Relaxed structures from a DFT study of the reaction SiH3CH3(g) → SiH2CH3* + H* (dissociative adsorption) at the two atoms of one dimer (bare Si and bare Si) on clean Si(001)-2×1, with one As atom in the nearest like top site that isn't bonded to the site

They can include metastable forms and reference structures, such as a clean host or a free molecule. Learned potentials proposed many of the starting structures, and made any amorphous part.

A slab (AsCH38Si112, net moment 1 μB), relaxed in r2SCAN+rVV10 with the first 64 atoms held:
152
Lattice="15.3748 0 0 0 15.3748 0 0 0 27.5" pbc="T T F"
H 1.922 0.789 6
H 5.766 0.789 6
H 9.609 0.789 6
H 13.453 0.789 6
H 1.922 3.055 6
H 5.766 3.055 6
H 9.609 3.055 6
H 13.453 3.055 6
H 1.922 4.633 6
H 5.766 4.633 6
H 9.609 4.633 6
H 13.453 4.633 6
H 1.922 6.899 6
H 5.766 6.899 6
H 9.609 6.899 6
H 13.453 6.899 6
H 1.922 8.476 6
H 5.766 8.476 6
H 9.609 8.476 6
H 13.453 8.476 6
H 1.922 10.742 6
H 5.766 10.742 6
H 9.609 10.742 6
H 13.453 10.742 6
H 1.922 12.32 6
H 5.766 12.32 6
H 9.609 12.32 6
H 13.453 12.32 6
H 1.922 14.586 6
H 5.766 14.586 6
H 9.609 14.586 6
H 13.453 14.586 6
Si 1.922 1.922 6.968
Si 5.766 1.922 6.968
Si 9.609 1.922 6.968
Si 13.453 1.922 6.968
Si 1.922 5.766 6.968
Si 5.766 5.766 6.968
Si 9.609 5.766 6.968
Si 13.453 5.766 6.968
Si 1.922 9.609 6.968
Si 5.766 9.609 6.968
Si 9.609 9.609 6.968
Si 13.453 9.609 6.968
Si 1.922 13.453 6.968
Si 5.766 13.453 6.968
Si 9.609 13.453 6.968
Si 13.453 13.453 6.968
Si 0 1.922 8.327
Si 3.844 1.922 8.327
Si 7.687 1.922 8.327
Si 11.531 1.922 8.327
Si 0 5.766 8.327
Si 3.844 5.766 8.327
Si 7.687 5.766 8.327
Si 11.531 5.766 8.327
Si 0 9.609 8.327
Si 3.844 9.609 8.327
Si 7.687 9.609 8.327
Si 11.531 9.609 8.327
Si 0 13.453 8.327
Si 3.844 13.453 8.327
Si 7.687 13.453 8.327
Si 11.531 13.453 8.327
Si 3.867 0.001 9.688
Si 7.631 0.001 9.687
Si 11.546 -0.001 9.685
Si 15.313 -0.001 9.681
Si 3.906 3.843 9.68
Si 7.663 3.842 9.678
Si 11.59 3.844 9.677
Si 15.359 3.844 9.687
Si 3.867 7.686 9.687
Si 7.628 7.687 9.683
Si 11.547 7.69 9.682
Si 15.314 7.688 9.68
Si 3.907 11.531 9.681
Si 7.672 11.532 9.685
Si 11.589 11.53 9.686
Si 15.353 11.53 9.689
Si 1.893 0 10.938
Si 1.954 3.844 10.943
Si 9.632 3.847 10.926
Si 1.894 7.686 10.937
Si 9.584 7.693 10.943
Si 1.952 11.531 10.94
Si 9.586 0 10.954
Si 9.635 11.528 10.95
Si 5.788 3.843 11.137
Si 13.474 3.846 11.137
Si 5.745 7.68 11.146
Si 13.426 7.694 11.135
Si 5.794 11.531 11.138
Si 13.474 11.529 11.15
Si 13.424 15.368 11.138
Si 5.746 0.007 11.151
Si 9.573 5.761 12.238
Si 1.924 1.92 12.269
Si 9.582 1.936 12.252
Si 1.925 5.768 12.269
Si 1.924 9.607 12.265
Si 9.601 9.61 12.276
Si 1.919 13.454 12.266
Si 9.604 13.45 12.277
Si 13.463 1.921 12.538
Si 13.458 5.771 12.538
Si 5.775 9.609 12.543
Si 5.764 13.452 12.547
Si 5.78 1.933 12.562
Si 5.79 5.753 12.554
Si 13.442 9.603 12.562
Si 13.444 13.452 12.559
Si 11.394 5.758 13.732
Si 0.107 1.807 13.805
Si 7.831 1.91 13.787
Si 3.743 2.029 13.805
Si 11.419 1.954 13.762
Si 3.753 5.653 13.794
Si 7.834 5.806 13.783
Si 0.107 5.873 13.802
Si 0.108 9.496 13.8
Si 7.787 9.469 13.814
Si 3.748 9.722 13.793
Si 11.397 9.703 13.801
Si 3.736 13.349 13.8
Si 11.416 13.332 13.818
Si 0.103 13.559 13.804
Si 7.785 13.552 13.806
Si 2.853 0.003 14.539
Si 0.986 3.84 14.532
Si 2.885 7.687 14.522
Si 0.989 11.529 14.532
Si 8.658 11.508 14.539
Si 10.49 15.342 14.542
Si 10.535 7.71 14.708
Si 10.646 3.86 14.898
Si 8.277 0.039 15.206
As 8.241 3.855 15.178
Si 3.206 3.847 15.253
Si 8.223 7.634 15.285
Si 0.664 7.684 15.253
Si 3.213 11.531 15.255
Si 10.88 11.516 15.254
Si 0.626 15.37 15.269
H 13.263 6.544 16.298
H 11.147 7.701 16.373
H 13.484 9.619 16.474
Si 12.483 7.472 17.143
C 13.251 9.13 17.422
H 14.186 9.005 17.974
H 12.584 9.78 17.99
H 11.999 6.803 18.372

A slab (AsCH38Si112, net moment 1 μB), relaxed in r2SCAN+rVV10 with the first 64 atoms held:
152
Lattice="15.3748 0 0 0 15.3748 0 0 0 27.5" pbc="T T F"
H 1.922 0.789 6
H 5.766 0.789 6
H 9.609 0.789 6
H 13.453 0.789 6
H 1.922 3.055 6
H 5.766 3.055 6
H 9.609 3.055 6
H 13.453 3.055 6
H 1.922 4.633 6
H 5.766 4.633 6
H 9.609 4.633 6
H 13.453 4.633 6
H 1.922 6.899 6
H 5.766 6.899 6
H 9.609 6.899 6
H 13.453 6.899 6
H 1.922 8.476 6
H 5.766 8.476 6
H 9.609 8.476 6
H 13.453 8.476 6
H 1.922 10.742 6
H 5.766 10.742 6
H 9.609 10.742 6
H 13.453 10.742 6
H 1.922 12.32 6
H 5.766 12.32 6
H 9.609 12.32 6
H 13.453 12.32 6
H 1.922 14.586 6
H 5.766 14.586 6
H 9.609 14.586 6
H 13.453 14.586 6
Si 1.922 1.922 6.968
Si 5.766 1.922 6.968
Si 9.609 1.922 6.968
Si 13.453 1.922 6.968
Si 1.922 5.766 6.968
Si 5.766 5.766 6.968
Si 9.609 5.766 6.968
Si 13.453 5.766 6.968
Si 1.922 9.609 6.968
Si 5.766 9.609 6.968
Si 9.609 9.609 6.968
Si 13.453 9.609 6.968
Si 1.922 13.453 6.968
Si 5.766 13.453 6.968
Si 9.609 13.453 6.968
Si 13.453 13.453 6.968
Si 0 1.922 8.327
Si 3.844 1.922 8.327
Si 7.687 1.922 8.327
Si 11.531 1.922 8.327
Si 0 5.766 8.327
Si 3.844 5.766 8.327
Si 7.687 5.766 8.327
Si 11.531 5.766 8.327
Si 0 9.609 8.327
Si 3.844 9.609 8.327
Si 7.687 9.609 8.327
Si 11.531 9.609 8.327
Si 0 13.453 8.327
Si 3.844 13.453 8.327
Si 7.687 13.453 8.327
Si 11.531 13.453 8.327
Si 3.868 0.001 9.691
Si 7.631 0.001 9.685
Si 15.316 -0.001 9.68
Si 3.9 3.843 9.677
Si 7.663 3.843 9.678
Si 11.587 3.846 9.681
Si 15.349 3.845 9.688
Si 3.865 7.685 9.688
Si 7.641 7.685 9.683
Si 11.561 7.688 9.68
Si 15.313 7.688 9.681
Si 3.901 11.533 9.677
Si 7.673 11.533 9.684
Si 11.586 11.531 9.689
Si 15.347 11.53 9.691
Si 11.547 15.373 9.685
Si 1.894 0 10.941
Si 1.948 3.842 10.938
Si 9.628 3.848 10.931
Si 1.893 7.687 10.942
Si 9.6 7.685 10.94
Si 1.948 11.53 10.937
Si 9.584 0 10.951
Si 9.631 11.534 10.956
Si 5.783 3.836 11.13
Si 13.468 3.855 11.147
Si 5.753 7.679 11.137
Si 13.434 7.692 11.145
Si 5.79 11.541 11.128
Si 13.429 15.368 11.135
Si 5.749 0.007 11.152
Si 13.469 11.52 11.158
Si 9.588 1.934 12.247
Si 1.926 1.923 12.267
Si 1.918 5.763 12.266
Si 9.648 5.76 12.252
Si 1.92 9.61 12.268
Si 9.672 9.602 12.26
Si 1.923 13.45 12.265
Si 9.605 13.457 12.288
Si 13.466 1.92 12.531
Si 5.766 5.752 12.542
Si 5.749 9.613 12.52
Si 5.781 1.934 12.564
Si 13.432 5.774 12.561
Si 13.425 9.601 12.576
Si 5.769 13.453 12.553
Si 13.45 13.453 12.555
Si 7.832 5.687 13.736
Si 7.794 9.6 13.727
Si 0.108 1.814 13.802
Si 7.838 1.903 13.779
Si 3.744 2.032 13.802
Si 11.425 1.957 13.753
Si 3.739 5.65 13.796
Si 0.098 5.876 13.8
Si 11.397 5.871 13.81
Si 0.1 9.503 13.801
Si 11.395 9.566 13.84
Si 3.74 9.722 13.8
Si 3.74 13.346 13.8
Si 11.427 13.347 13.821
Si 0.109 13.555 13.802
Si 7.785 13.58 13.825
Si 2.859 0.002 14.534
Si 0.981 3.847 14.536
Si 2.863 7.686 14.523
Si 0.998 11.526 14.535
Si 8.73 11.574 14.547
Si 10.499 15.353 14.547
Si 8.713 7.661 14.702
Si 10.722 3.883 14.89
Si 8.282 0.058 15.223
As 8.298 3.824 15.189
Si 10.935 11.482 15.193
Si 3.208 3.842 15.26
Si 0.646 7.689 15.25
Si 11.002 7.703 15.286
Si 3.225 11.534 15.267
Si 0.636 15.372 15.255
H 7.809 7.891 16.205
H 5.748 5.687 16.489
H 5.093 7.203 17.141
C 5.81 6.399 17.314
Si 7.527 7.066 17.491
H 8.594 6.051 17.577
H 5.516 5.873 18.226
H 7.682 8.115 18.524

A slab (AsCH38Si112, net moment 1 μB), relaxed in r2SCAN+rVV10 with the first 64 atoms held:
152
Lattice="15.3748 0 0 0 15.3748 0 0 0 27.5" pbc="T T F"
H 1.922 0.789 6
H 5.766 0.789 6
H 9.609 0.789 6
H 13.453 0.789 6
H 1.922 3.055 6
H 5.766 3.055 6
H 9.609 3.055 6
H 13.453 3.055 6
H 1.922 4.633 6
H 5.766 4.633 6
H 9.609 4.633 6
H 13.453 4.633 6
H 1.922 6.899 6
H 5.766 6.899 6
H 9.609 6.899 6
H 13.453 6.899 6
H 1.922 8.476 6
H 5.766 8.476 6
H 9.609 8.476 6
H 13.453 8.476 6
H 1.922 10.742 6
H 5.766 10.742 6
H 9.609 10.742 6
H 13.453 10.742 6
H 1.922 12.32 6
H 5.766 12.32 6
H 9.609 12.32 6
H 13.453 12.32 6
H 1.922 14.586 6
H 5.766 14.586 6
H 9.609 14.586 6
H 13.453 14.586 6
Si 1.922 1.922 6.968
Si 5.766 1.922 6.968
Si 9.609 1.922 6.968
Si 13.453 1.922 6.968
Si 1.922 5.766 6.968
Si 5.766 5.766 6.968
Si 9.609 5.766 6.968
Si 13.453 5.766 6.968
Si 1.922 9.609 6.968
Si 5.766 9.609 6.968
Si 9.609 9.609 6.968
Si 13.453 9.609 6.968
Si 1.922 13.453 6.968
Si 5.766 13.453 6.968
Si 9.609 13.453 6.968
Si 13.453 13.453 6.968
Si 0 1.922 8.327
Si 3.844 1.922 8.327
Si 7.687 1.922 8.327
Si 11.531 1.922 8.327
Si 0 5.766 8.327
Si 3.844 5.766 8.327
Si 7.687 5.766 8.327
Si 11.531 5.766 8.327
Si 0 9.609 8.327
Si 3.844 9.609 8.327
Si 7.687 9.609 8.327
Si 11.531 9.609 8.327
Si 0 13.453 8.327
Si 3.844 13.453 8.327
Si 7.687 13.453 8.327
Si 11.531 13.453 8.327
Si 3.868 0.001 9.688
Si 7.63 0.001 9.686
Si 11.546 -0.001 9.684
Si 15.315 -0.001 9.681
Si 3.907 3.844 9.681
Si 7.661 3.842 9.678
Si 11.59 3.844 9.676
Si 15.361 3.843 9.685
Si 3.867 7.686 9.688
Si 7.627 7.687 9.684
Si 11.546 7.69 9.683
Si 15.314 7.689 9.679
Si 3.907 11.53 9.683
Si 7.67 11.531 9.686
Si 11.588 11.53 9.686
Si 15.354 11.53 9.689
Si 1.895 -0.001 10.938
Si 1.955 3.844 10.943
Si 9.631 3.845 10.924
Si 1.894 7.687 10.938
Si 9.583 7.694 10.944
Si 1.952 11.529 10.942
Si 9.585 0.002 10.952
Si 9.633 11.528 10.95
Si 5.788 3.846 11.142
Si 13.476 3.843 11.132
Si 5.745 7.68 11.15
Si 13.426 7.695 11.132
Si 5.793 11.526 11.143
Si 13.474 11.529 11.147
Si 13.426 15.369 11.136
Si 5.746 0.007 11.151
Si 9.571 5.759 12.235
Si 1.925 1.919 12.268
Si 9.583 1.936 12.252
Si 1.926 5.768 12.269
Si 1.919 9.606 12.268
Si 9.6 9.612 12.279
Si 1.92 13.453 12.267
Si 9.604 13.452 12.274
Si 13.465 1.921 12.536
Si 13.464 5.768 12.529
Si 5.764 13.451 12.547
Si 5.781 1.933 12.563
Si 5.788 5.757 12.563
Si 5.772 9.604 12.554
Si 13.443 9.605 12.559
Si 13.449 13.454 12.554
Si 11.402 5.747 13.716
Si 0.109 1.809 13.802
Si 7.832 1.91 13.787
Si 3.743 2.03 13.804
Si 11.421 1.956 13.76
Si 3.747 5.66 13.802
Si 7.838 5.804 13.789
Si 0.106 5.875 13.8
Si 0.101 9.498 13.804
Si 7.79 9.465 13.823
Si 3.738 9.713 13.802
Si 11.4 9.703 13.798
Si 3.736 13.347 13.801
Si 11.42 13.342 13.809
Si 0.104 13.561 13.803
Si 7.786 13.552 13.805
Si 2.855 0.003 14.537
Si 0.985 3.843 14.532
Si 2.856 7.684 14.541
Si 0.987 11.529 14.533
Si 8.66 11.509 14.539
Si 10.492 15.346 14.541
Si 10.554 7.702 14.694
Si 10.655 3.861 14.901
Si 8.279 0.038 15.205
As 8.248 3.853 15.181
Si 10.887 11.527 15.238
Si 3.206 3.846 15.254
Si 8.25 7.63 15.289
Si 0.626 7.686 15.267
Si 3.209 11.53 15.256
Si 0.629 15.372 15.266
H 11.401 7.425 16.224
H 12.996 9.127 16.822
Si 11.987 8.23 17.422
H 10.153 9.841 17.688
H 12.622 7.131 18.186
C 10.591 9.055 18.304
H 9.814 8.333 18.561
H 10.963 9.511 19.224
